Relaxed crystal structures

Ni2F5 (Cmmm), relaxed in r2SCAN+U:
{"group": "Cmmm", "cell": {"a": 3.998, "b": 12.036, "c": 3.724}, "sites": [["Ni", "4i", 0, 0.1552, 0], ["F", "2a", 0, 0, 0], ["F", "4i", 0, 0.3179, 0], ["F", "4j", 0, 0.1557, 0.5]]}
